Relaxed structures from a DFT study of Si(CH3)2(OH) adsorbed on Ru(0001)

They can include metastable forms and reference structures, such as a clean host or a free molecule. Learned potentials proposed many of the starting structures, and made any amorphous part.

A slab (C2H7ORu64Si), relaxed in rev-vdW-DF2 with the first 32 atoms held:
75
Lattice="10.8425 0 0 -5.4212 9.3898 0 0 0 25" pbc="T T F"
Ru 0 1.565 6
Ru 2.711 1.565 6
Ru 5.421 1.565 6
Ru 8.132 1.565 6
Ru -1.355 3.912 6
Ru 1.355 3.912 6
Ru 4.066 3.912 6
Ru 6.777 3.912 6
Ru -2.711 6.26 6
Ru 0 6.26 6
Ru 2.711 6.26 6
Ru 5.421 6.26 6
Ru -4.066 8.607 6
Ru -1.355 8.607 6
Ru 1.355 8.607 6
Ru 4.066 8.607 6
Ru 1.355 0.783 8.138
Ru 4.066 0.783 8.138
Ru 6.777 0.783 8.138
Ru 9.487 0.783 8.138
Ru 0 3.13 8.138
Ru 2.711 3.13 8.138
Ru 5.421 3.13 8.138
Ru 8.132 3.13 8.138
Ru -1.355 5.477 8.138
Ru 1.355 5.477 8.138
Ru 4.066 5.477 8.138
Ru 6.777 5.477 8.138
Ru -2.711 7.825 8.138
Ru 0 7.825 8.138
Ru 2.711 7.825 8.138
Ru 5.421 7.825 8.138
Ru -4.061 8.595 10.234
Ru 0.009 1.56 10.274
Ru 2.717 1.561 10.265
Ru 5.426 1.561 10.266
Ru 8.141 1.561 10.266
Ru -1.35 3.917 10.275
Ru 1.359 3.911 10.28
Ru 4.077 3.917 10.27
Ru 6.783 3.904 10.274
Ru -2.698 6.253 10.272
Ru 0.012 6.252 10.268
Ru 2.714 6.254 10.269
Ru 5.424 6.255 10.273
Ru -1.353 8.609 10.265
Ru 1.362 8.607 10.267
Ru 4.077 8.607 10.269
Ru 4.087 0.76 12.327
Ru 6.776 0.788 12.334
Ru 9.475 0.755 12.333
Ru 5.445 3.127 12.324
Ru 8.106 3.128 12.323
Ru -1.368 5.512 12.326
Ru 1.361 5.518 12.326
Ru 4.083 5.501 12.329
Ru 6.781 5.471 12.33
Ru -2.706 7.831 12.322
Ru 0.002 7.824 12.332
Ru 2.71 7.825 12.33
Ru 5.424 7.831 12.328
Ru 1.351 0.775 12.362
Ru -0.03 3.127 12.392
Ru 2.747 3.138 12.359
H -0.625 3.692 14.277
Si 1.34 1.848 14.504
O 2.664 3.005 14.589
H 3.533 2.627 14.828
C -0.085 3.01 15.004
H -0.89 2.413 15.457
H 0.333 3.721 15.736
H 2.515 0.096 15.838
C 1.597 0.69 15.966
H -4.667 9.375 16.033
H 1.661 1.26 16.908

A slab (C2H7ORu64Si), relaxed in rev-vdW-DF2 with the first 32 atoms held:
75
Lattice="10.8425 0 0 -5.4212 9.3898 0 0 0 25" pbc="T T F"
Ru 0 1.565 6
Ru 2.711 1.565 6
Ru 5.421 1.565 6
Ru 8.132 1.565 6
Ru -1.355 3.912 6
Ru 1.355 3.912 6
Ru 4.066 3.912 6
Ru 6.777 3.912 6
Ru -2.711 6.26 6
Ru 0 6.26 6
Ru 2.711 6.26 6
Ru 5.421 6.26 6
Ru -4.066 8.607 6
Ru -1.355 8.607 6
Ru 1.355 8.607 6
Ru 4.066 8.607 6
Ru 1.355 0.783 8.138
Ru 4.066 0.783 8.138
Ru 6.777 0.783 8.138
Ru 9.487 0.783 8.138
Ru 0 3.13 8.138
Ru 2.711 3.13 8.138
Ru 5.421 3.13 8.138
Ru 8.132 3.13 8.138
Ru -1.355 5.477 8.138
Ru 1.355 5.477 8.138
Ru 4.066 5.477 8.138
Ru 6.777 5.477 8.138
Ru -2.711 7.825 8.138
Ru 0 7.825 8.138
Ru 2.711 7.825 8.138
Ru 5.421 7.825 8.138
Ru 2.718 6.251 10.245
Ru 1.359 8.605 10.24
Ru 0.01 1.563 10.273
Ru 2.713 1.558 10.275
Ru 5.428 1.566 10.271
Ru 8.136 1.561 10.271
Ru -1.345 3.908 10.262
Ru 1.36 3.908 10.273
Ru 4.076 3.905 10.271
Ru 6.786 3.91 10.273
Ru -2.704 6.259 10.262
Ru 0.009 6.256 10.262
Ru 5.423 6.257 10.273
Ru -4.06 8.604 10.279
Ru -1.351 8.601 10.274
Ru 4.069 8.599 10.282
Ru 1.393 0.805 12.329
Ru 4.069 0.777 12.333
Ru 6.755 0.784 12.322
Ru 0.016 3.15 12.328
Ru 2.713 3.128 12.332
Ru 5.431 3.13 12.335
Ru 8.127 3.151 12.323
Ru 4.054 5.449 12.326
Ru -1.357 5.477 12.333
Ru 1.363 5.484 12.329
Ru 6.795 5.45 12.32
Ru -2.671 7.825 12.325
Ru 0.011 7.822 12.327
Ru 9.493 0.816 12.364
Ru 2.7 7.811 12.362
Ru 5.44 7.81 12.397
H 6.235 7.545 14.271
Si 3.642 8.32 14.499
O 9.405 0.656 14.587
H 8.646 1.22 14.832
C 5.368 7.67 14.99
H 5.25 6.673 15.44
H 5.767 8.387 15.727
H 1.564 8.476 15.871
H 2.329 6.883 16.036
C 2.531 7.963 15.977
H 3.015 8.287 16.914

A slab (C2H7ORu64Si), relaxed in rev-vdW-DF2 with the first 32 atoms held:
75
Lattice="10.8425 0 0 -5.4212 9.3898 0 0 0 25" pbc="T T F"
Ru 0 1.565 6
Ru 2.711 1.565 6
Ru 5.421 1.565 6
Ru 8.132 1.565 6
Ru -1.355 3.912 6
Ru 1.355 3.912 6
Ru 4.066 3.912 6
Ru 6.777 3.912 6
Ru -2.711 6.26 6
Ru 0 6.26 6
Ru 2.711 6.26 6
Ru 5.421 6.26 6
Ru -4.066 8.607 6
Ru -1.355 8.607 6
Ru 1.355 8.607 6
Ru 4.066 8.607 6
Ru 1.355 0.783 8.138
Ru 4.066 0.783 8.138
Ru 6.777 0.783 8.138
Ru 9.487 0.783 8.138
Ru 0 3.13 8.138
Ru 2.711 3.13 8.138
Ru 5.421 3.13 8.138
Ru 8.132 3.13 8.138
Ru -1.355 5.477 8.138
Ru 1.355 5.477 8.138
Ru 4.066 5.477 8.138
Ru 6.777 5.477 8.138
Ru -2.711 7.825 8.138
Ru 0 7.825 8.138
Ru 2.711 7.825 8.138
Ru 5.421 7.825 8.138
Ru -1.351 8.595 10.234
Ru 0.01 1.561 10.266
Ru 2.72 1.56 10.274
Ru 5.427 1.561 10.265
Ru 8.136 1.562 10.266
Ru -1.349 3.904 10.274
Ru 1.361 3.917 10.275
Ru 4.07 3.911 10.28
Ru 6.788 3.917 10.27
Ru -2.708 6.255 10.273
Ru 0.012 6.253 10.272
Ru 2.723 6.252 10.268
Ru 5.424 6.254 10.269
Ru -4.055 8.607 10.269
Ru 1.358 8.609 10.265
Ru 4.072 8.607 10.267
Ru 1.343 0.756 12.333
Ru 6.798 0.76 12.327
Ru 9.487 0.788 12.334
Ru -0.026 3.128 12.323
Ru 8.155 3.127 12.324
Ru -1.351 5.472 12.33
Ru 1.343 5.513 12.326
Ru 4.072 5.518 12.326
Ru 6.793 5.501 12.329
Ru -2.708 7.831 12.328
Ru 0.005 7.832 12.322
Ru 2.712 7.824 12.332
Ru 5.42 7.825 12.33
Ru 4.062 0.776 12.363
Ru 2.68 3.127 12.392
Ru 5.458 3.138 12.359
H 2.08 3.7 14.274
Si 4.046 1.853 14.502
O 5.375 3.004 14.589
H 6.242 2.622 14.827
C 2.624 3.021 14.999
H 1.822 2.425 15.459
H 3.047 3.733 15.727
H 5.206 0.099 15.848
H 3.445 0.001 16.037
C 4.293 0.699 15.97
H 4.356 1.274 16.908

A slab (C2H7ORu64Si), relaxed in rev-vdW-DF2 with the first 32 atoms held:
75
Lattice="10.8425 0 0 -5.4212 9.3898 0 0 0 25" pbc="T T F"
Ru 0 1.565 6
Ru 2.711 1.565 6
Ru 5.421 1.565 6
Ru 8.132 1.565 6
Ru -1.355 3.912 6
Ru 1.355 3.912 6
Ru 4.066 3.912 6
Ru 6.777 3.912 6
Ru -2.711 6.26 6
Ru 0 6.26 6
Ru 2.711 6.26 6
Ru 5.421 6.26 6
Ru -4.066 8.607 6
Ru -1.355 8.607 6
Ru 1.355 8.607 6
Ru 4.066 8.607 6
Ru 1.355 0.783 8.138
Ru 4.066 0.783 8.138
Ru 6.777 0.783 8.138
Ru 9.487 0.783 8.138
Ru 0 3.13 8.138
Ru 2.711 3.13 8.138
Ru 5.421 3.13 8.138
Ru 8.132 3.13 8.138
Ru -1.355 5.477 8.138
Ru 1.355 5.477 8.138
Ru 4.066 5.477 8.138
Ru 6.777 5.477 8.138
Ru -2.711 7.825 8.138
Ru 0 7.825 8.138
Ru 2.711 7.825 8.138
Ru 5.421 7.825 8.138
Ru 2.714 1.564 10.243
Ru -1.348 8.599 10.243
Ru 0.004 1.558 10.274
Ru 5.422 1.561 10.281
Ru 8.142 1.563 10.274
Ru -1.353 3.906 10.275
Ru 1.362 3.912 10.272
Ru 4.069 3.905 10.273
Ru 6.785 3.907 10.278
Ru -2.706 6.255 10.273
Ru 0.011 6.252 10.271
Ru 2.721 6.257 10.274
Ru 5.431 6.254 10.262
Ru -4.057 8.605 10.263
Ru 1.359 8.603 10.272
Ru 4.074 8.607 10.262
Ru 1.368 0.78 12.329
Ru 9.515 0.779 12.328
Ru 0.003 3.126 12.331
Ru 2.687 3.127 12.326
Ru 8.172 3.148 12.329
Ru -1.354 5.476 12.334
Ru 1.364 5.48 12.334
Ru 4.056 5.501 12.321
Ru 6.802 5.505 12.326
Ru -2.705 7.83 12.327
Ru -0.006 7.796 12.322
Ru 2.729 7.805 12.322
Ru 5.422 7.822 12.334
Ru 4.053 0.773 12.362
Ru 6.81 0.765 12.365
Ru 5.422 3.148 12.393
H 5.575 3.95 14.28
Si 4.963 1.318 14.506
O 6.632 0.762 14.589
H 1.327 9.212 14.828
C 5.25 3.138 15.001
H 4.325 3.533 15.446
H 6.066 3.131 15.742
H -1.363 8.818 15.861
C 4.104 0.521 15.979
H 3.069 0.89 16.048
H 4.631 0.765 16.916
